Relaxed structures from a DFT study of these cases:
- the reaction Al* + PMe3(g) → Al(PMe3)* at a top Al atom (originally bonded to 5 F) on α-AlF3(01-12) at its fivefold site
- the reaction Al(PMe3)* + 3 F* → Al vacancy + AlF3(PMe3)(g) at a top Al atom (originally bonded to 5 F) on α-AlF3(01-12) at its fivefold site
- the reaction Al* + 3 F* → Al vacancy + AlF3(g) at a top Al atom (originally bonded to 5 F) on α-AlF3(01-12) at its fivefold site
- the reaction Al* + 3 F* + PMe3(g) → Al vacancy + AlF3(PMe3)(g) at a top Al atom (originally bonded to 5 F) on α-AlF3(01-12) at its fivefold site
- the vacancy left by removing a top Al atom (originally bonded to 5 F) and 3 F on α-AlF3(01-12) at its fivefold site
- the etch reaction AlF3(s) + PMe3(g) → AlF3(PMe3)(g) of bulk AlF3 (R-3c)
- a top Al atom (originally bonded to 5 F) carrying 1 PMe3 on α-AlF3(01-12) at its fivefold site

They can include metastable forms and reference structures, such as a clean host or a free molecule. Learned potentials proposed many of the starting structures, and made any amorphous part.

A slab (Al48C3F144H9P), relaxed in r2SCAN+rVV10 with the first 56 atoms held:
205
Lattice="13.872 0 0 0.5614 13.8607 0 0 0 30" pbc="T T F"
F 6.68 0.451 6
F 13.616 0.451 6.001
F 3.353 3.916 6
F 10.285 3.914 6.001
F 6.958 7.379 6.001
F 13.898 7.383 6
F 3.633 10.847 6
F 10.57 10.849 6
F 1.965 0.369 7.363
F 8.901 0.369 7.363
F 3.991 1.794 7.396
F 10.927 1.794 7.397
F 5.574 3.834 7.363
F 12.509 3.834 7.362
F 0.663 5.26 7.395
F 7.6 5.259 7.396
F 2.246 7.3 7.363
F 9.181 7.299 7.362
F 4.272 8.725 7.396
F 11.207 8.725 7.395
F 5.854 10.765 7.363
F 12.791 10.765 7.363
F 0.944 12.19 7.396
F 7.88 12.19 7.396
Al 0.153 0.141 7.579
Al 7.089 0.141 7.579
Al 3.762 3.606 7.579
Al 10.697 3.606 7.58
Al 0.434 7.072 7.579
Al 7.37 7.071 7.579
Al 4.042 10.536 7.579
Al 10.978 10.537 7.579
Al 3.605 0.18 7.966
Al 10.541 0.18 7.967
Al 0.277 3.646 7.966
Al 7.214 3.645 7.967
Al 3.886 7.111 7.966
Al 10.822 7.111 7.965
Al 0.559 10.576 7.966
Al 7.494 10.576 7.966
F 6.93 1.913 8.076
F 13.866 1.913 8.076
F 2.002 3.298 8.083
F 8.938 3.297 8.086
F 3.603 5.378 8.076
F 10.539 5.378 8.075
F 5.611 6.763 8.085
F 12.546 6.763 8.082
F 7.211 8.843 8.075
F 14.147 8.843 8.077
F 2.283 10.227 8.084
F 9.219 10.228 8.083
F 3.883 12.308 8.076
F 10.819 12.308 8.077
F 5.891 13.693 8.084
F 12.827 13.693 8.084
F 4.146 3.337 9.416
F 0.816 6.803 9.42
F 7.747 6.806 9.423
F 4.421 10.27 9.424
F 11.358 10.263 9.416
F 1.097 13.729 9.421
F 8.028 13.733 9.421
F 11.051 3.365 9.477
F 3.289 0.605 9.615
F 10.225 0.602 9.614
F 6.926 4.075 9.619
F 13.84 4.073 9.612
F 3.568 7.539 9.613
F 10.507 7.514 9.618
F 7.176 11.001 9.614
F 14.117 11.003 9.615
F 5.456 0.598 10.873
F 12.397 0.589 10.872
F 0.685 2.009 10.869
F 7.607 2.016 10.879
F 2.136 4.066 10.86
F 4.276 5.486 10.874
F 5.733 7.534 10.87
F 12.673 7.523 10.864
F 0.947 8.947 10.877
F 7.879 8.95 10.878
F 2.41 10.994 10.878
F 9.343 10.994 10.871
F 4.555 12.413 10.882
F 11.493 12.404 10.863
F 9.078 4.068 10.974
F 11.211 5.472 10.959
Al 0.274 0.277 11.135
Al 7.211 0.279 11.134
Al 3.884 3.744 11.128
Al 0.55 7.205 11.133
Al 7.485 7.209 11.137
Al 4.161 10.674 11.138
Al 11.096 10.669 11.128
Al 3.743 0.282 11.347
Al 10.681 0.27 11.342
Al 0.424 3.741 11.339
Al 10.829 3.732 11.259
Al 4.022 7.214 11.346
Al 0.696 10.675 11.347
Al 7.631 10.678 11.347
Al 7.356 3.748 11.356
Al 10.958 7.206 11.352
F 3.495 2.046 11.611
F 10.432 2.013 11.639
F 5.596 3.422 11.595
F 12.567 3.391 11.618
F 7.091 5.515 11.616
F 14.047 5.506 11.613
F 2.269 6.892 11.612
F 9.199 6.899 11.619
F 3.773 8.977 11.616
F 10.708 8.975 11.598
F 5.877 10.354 11.614
F 12.814 10.351 11.61
F 7.379 12.44 11.612
F 14.322 12.439 11.617
F 2.552 13.815 11.615
F 9.486 13.804 11.608
F 6.892 0.742 12.869
F 13.835 0.748 12.875
F 3.58 4.213 12.863
F 7.161 7.686 12.87
F 14.111 7.684 12.867
F 3.856 11.14 12.878
F 10.786 11.134 12.862
F 0.853 3.46 13.049
F 10.612 4.11 13.02
F 4.131 0.008 13.068
F 7.695 3.463 13.073
F 4.411 6.944 13.068
F 11.368 6.982 13.063
F 1.091 10.404 13.067
F 8.016 10.405 13.07
F 11.643 13.814 13.055
F 2.119 0.639 14.423
F 9.05 0.63 14.388
F 4.282 2.143 14.403
F 11.229 2.072 14.406
F 5.724 4.111 14.418
F 12.73 4.118 14.407
F 0.967 5.624 14.372
F 7.867 5.625 14.415
F 2.399 7.585 14.416
F 9.323 7.609 14.391
F 4.545 9.079 14.423
F 11.505 9.081 14.399
F 6.007 11.034 14.437
F 12.948 11.039 14.407
F 1.225 12.543 14.406
F 8.156 12.538 14.41
Al 0.374 0.421 14.519
Al 7.308 0.416 14.513
Al 3.992 3.882 14.507
Al 0.656 7.354 14.509
Al 7.587 7.358 14.511
Al 4.263 10.816 14.525
Al 11.204 10.806 14.505
Al 10.996 3.82 14.823
Al 3.886 0.401 14.905
Al 10.818 0.377 14.867
Al 0.582 3.875 14.861
Al 7.489 3.864 14.892
Al 4.16 7.329 14.908
Al 11.092 7.339 14.878
Al 0.836 10.799 14.903
Al 7.777 10.794 14.911
F 5.682 0.078 15.09
F 12.63 0.077 15.119
F 0.258 2.068 15.137
F 7.165 2.05 15.142
F 2.373 3.541 15.073
F 9.235 3.529 15.057
F 3.849 5.527 15.119
F 10.751 5.592 15.073
F 5.959 7.031 15.096
F 12.91 7.022 15.107
F 0.526 8.999 15.125
F 7.452 8.999 15.137
F 2.636 10.493 15.1
F 9.578 10.475 15.083
F 11.07 12.442 15.112
F 4.132 12.462 15.132
F 10.477 0.714 16.473
F 3.604 0.823 16.491
F 0.391 4.323 16.465
F 7.18 4.289 16.481
F 3.864 7.729 16.496
F 10.801 7.787 16.464
F 0.545 11.217 16.489
F 7.513 11.218 16.498
P 11.307 3.601 17.299
H 12.213 1.403 17.7
H 13.485 2.665 17.735
H 12.753 5.487 17.697
H 9.394 2.23 17.799
H 8.966 3.949 17.813
H 11.046 5.957 17.796
C 12.469 2.408 18.023
C 9.724 3.222 18.099
C 11.77 5.186 18.052
H 12.38 2.466 19.109
H 11.8 5.065 19.137
H 9.861 3.247 19.182
